Relaxed structures from a DFT study of these cases:
- Nb (Im-3m)
- pseudomorphic Nb on Mo(110)

They can include metastable forms and reference structures, such as a clean host or a free molecule. Learned potentials proposed many of the starting structures, and made any amorphous part.

Whole layers (Mo8Nb), relaxed in r2SCAN+rVV10 with the first 2 atoms held:
9
Lattice="2.7222 0 0 1.8148 2.5665 0 0 0 37.6" pbc="T T F"
Mo 0 0 2
Mo 0.907 1.283 4.223
Mo 2.721 0.002 6.449
Mo 3.628 1.286 8.676
Mo 2.719 0.005 10.896
Mo 3.625 1.289 13.127
Mo 2.717 0.007 15.346
Mo 3.623 1.291 17.559
Nb 2.716 0.009 19.825

Whole layers (Mo8Nb), relaxed in PBEsol with the first 2 atoms held:
9
Lattice="2.7103 0 0 1.8069 2.5553 0 0 0 37.4361" pbc="T T F"
Mo 0 0 1.991
Mo 0.903 1.278 4.204
Mo 2.71 0.001 6.418
Mo 3.613 1.279 8.633
Mo 2.71 0.002 10.843
Mo 3.613 1.281 13.064
Mo 2.71 0.003 15.273
Mo 3.613 1.281 17.476
Nb 2.71 0.003 19.721

Whole layers (Mo8Nb), relaxed in rev-vdW-DF2 with the first 2 atoms held:
9
Lattice="2.7268 0 0 1.8179 2.5708 0 0 0 37.6635" pbc="T T F"
Mo 0 0 2.003
Mo 0.909 1.285 4.23
Mo 2.726 0.001 6.457
Mo 3.634 1.287 8.686
Mo 2.724 0.002 10.91
Mo 3.632 1.288 13.144
Mo 2.723 0.003 15.367
Mo 3.631 1.289 17.583
Nb 2.721 0.003 19.844

Whole layers (Mo8Nb), relaxed in RPBE with the first 2 atoms held:
9
Lattice="2.7495 0 0 1.833 2.5923 0 0 0 37.9779" pbc="T T F"
Mo 0 0 2.02
Mo 0.917 1.296 4.265
Mo 0.001 0 6.512
Mo 0.918 1.296 8.76
Mo 1.834 2.592 11.002
Mo 0.918 1.296 13.254
Mo 1.835 2.592 15.495
Mo 0.919 1.295 17.731
Nb 1.835 2.591 20.01

Whole layers (Mo8Nb2), relaxed in r2SCAN+rVV10 with the first 2 atoms held:
10
Lattice="2.7222 0 0 1.8148 2.5665 0 0 0 37.6" pbc="T T F"
Mo 0 0 2
Mo 0.907 1.283 4.223
Mo 1.815 2.566 6.448
Mo 0.909 1.283 8.674
Mo 1.817 2.566 10.897
Mo 0.91 1.283 13.123
Mo 1.817 2.566 15.346
Mo 0.91 1.283 17.552
Nb 1.817 2.566 19.866
Nb 0.911 1.283 22.282

Whole layers (Mo8Nb2), relaxed in PBEsol with the first 2 atoms held:
10
Lattice="2.7103 0 0 1.8069 2.5553 0 0 0 37.4361" pbc="T T F"
Mo 0 0 1.991
Mo 0.903 1.278 4.204
Mo 1.807 2.555 6.418
Mo 0.904 1.277 8.632
Mo 0.001 0 10.846
Mo 0.904 1.277 13.061
Mo 1.807 2.555 15.276
Mo 0.904 1.276 17.472
Nb 1.807 2.554 19.773
Nb 0.904 1.276 22.158

Whole layers (Mo8Nb2), relaxed in rev-vdW-DF2 with the first 2 atoms held:
10
Lattice="2.7268 0 0 1.8179 2.5708 0 0 0 37.6635" pbc="T T F"
Mo 0 0 2.003
Mo 0.909 1.285 4.23
Mo 2.725 0 6.457
Mo 3.633 1.285 8.685
Mo 4.541 2.571 10.912
Mo 3.631 1.285 13.14
Mo 4.539 2.571 15.369
Mo 3.63 1.285 17.579
Nb 2.721 0 19.894
Nb 3.63 1.286 22.296

Whole layers (Mo8Nb2), relaxed in RPBE with the first 2 atoms held:
10
Lattice="2.7495 0 0 1.833 2.5923 0 0 0 37.9779" pbc="T T F"
Mo 0 0 2.02
Mo 0.917 1.296 4.265
Mo 2.749 0 6.512
Mo 3.665 1.297 8.759
Mo 2.748 0.001 11.005
Mo 3.663 1.298 13.253
Mo 2.746 0.003 15.499
Mo 3.662 1.301 17.728
Nb 2.745 0.007 20.065
Nb 3.661 1.304 22.494

Whole layers (Mo8Nb3), relaxed in r2SCAN+rVV10 with the first 2 atoms held:
11
Lattice="2.7222 0 0 1.8148 2.5665 0 0 0 37.6" pbc="T T F"
Mo 0 0 2
Mo 0.907 1.283 4.223
Mo 2.722 0 6.448
Mo 3.629 1.284 8.674
Mo 2.721 0.001 10.896
Mo 3.628 1.285 13.124
Mo 2.72 0.002 15.346
Mo 3.627 1.285 17.55
Nb 2.719 0.001 19.87
Nb 3.625 1.284 22.333
Nb 2.718 0.001 24.748

Whole layers (Mo8Nb3), relaxed in PBEsol with the first 2 atoms held:
11
Lattice="2.7103 0 0 1.8069 2.5553 0 0 0 37.4361" pbc="T T F"
Mo 0 0 1.991
Mo 0.903 1.278 4.204
Mo 2.709 0 6.417
Mo 3.611 1.278 8.632
Mo 2.707 0.001 10.844
Mo 3.609 1.279 13.062
Mo 2.705 0.003 15.275
Mo 3.607 1.28 17.471
Nb 2.704 0.006 19.775
Nb 3.604 1.283 22.216
Nb 2.698 0.003 24.6

Whole layers (Mo8Nb3), relaxed in rev-vdW-DF2 with the first 2 atoms held:
11
Lattice="2.7268 0 0 1.8179 2.5708 0 0 0 37.6635" pbc="T T F"
Mo 0 0 2.003
Mo 0.909 1.285 4.23
Mo 2.725 0 6.456
Mo 3.633 1.286 8.684
Mo 2.724 0 10.909
Mo 3.631 1.286 13.14
Mo 2.722 0.001 15.366
Mo 3.629 1.286 17.576
Nb 2.72 0.003 19.894
Nb 3.627 1.288 22.352
Nb 2.716 0.001 24.753

Whole layers (Mo8Nb3), relaxed in RPBE with the first 2 atoms held:
11
Lattice="2.7495 0 0 1.833 2.5923 0 0 0 37.9779" pbc="T T F"
Mo 0 0 2.02
Mo 0.917 1.296 4.265
Mo 2.75 0.001 6.512
Mo 3.666 1.298 8.759
Mo 2.75 0.003 11.002
Mo 3.667 1.3 13.253
Mo 2.751 0.005 15.497
Mo 3.667 1.302 17.725
Nb 2.752 0.008 20.067
Nb 3.668 1.305 22.555
Nb 2.751 0.008 24.984

Whole layers (Mo8Nb), relaxed in r2SCAN+rVV10 with the first 2 atoms held:
9
Lattice="2.7222 0 0 1.8148 2.5665 0 0 0 37.6" pbc="T T F"
Mo 0 0 2
Mo 0.907 1.283 4.223
Mo 1.814 2.566 6.451
Mo 3.628 1.281 8.675
Mo 4.534 2.563 10.901
Mo 3.626 1.279 13.129
Mo 4.534 2.563 15.335
Nb 3.627 1.28 17.663
Mo 2.722 0.001 19.911

Whole layers (Mo8Nb), relaxed in PBEsol with the first 2 atoms held:
9
Lattice="2.7103 0 0 1.8069 2.5553 0 0 0 37.4361" pbc="T T F"
Mo 0 0 1.991
Mo 0.903 1.278 4.204
Mo 2.709 0 6.419
Mo 3.612 1.278 8.632
Mo 2.708 0 10.847
Mo 3.611 1.278 13.065
Mo 2.706 0.001 15.262
Nb 3.608 1.278 17.575
Mo 2.704 0.001 19.803

Whole layers (Mo8Nb), relaxed in rev-vdW-DF2 with the first 2 atoms held:
9
Lattice="2.7268 0 0 1.8179 2.5708 0 0 0 37.6635" pbc="T T F"
Mo 0 0 2.003
Mo 0.909 1.285 4.23
Mo 2.726 0 6.458
Mo 3.635 1.285 8.684
Mo 2.726 0 10.913
Mo 3.634 1.286 13.144
Mo 2.724 0 15.354
Nb 3.632 1.286 17.681
Mo 2.723 0 19.924

Whole layers (Mo8Nb), relaxed in RPBE with the first 2 atoms held:
9
Lattice="2.7495 0 0 1.833 2.5923 0 0 0 37.9779" pbc="T T F"
Mo 0 0 2.02
Mo 0.917 1.296 4.265
Mo 0.001 0.001 6.514
Mo 0.918 1.299 8.759
Mo 0.002 0.003 11.006
Mo 3.669 1.301 13.256
Mo 0.005 0.007 15.484
Nb 0.922 1.303 17.836
Mo 0.005 0.007 20.096
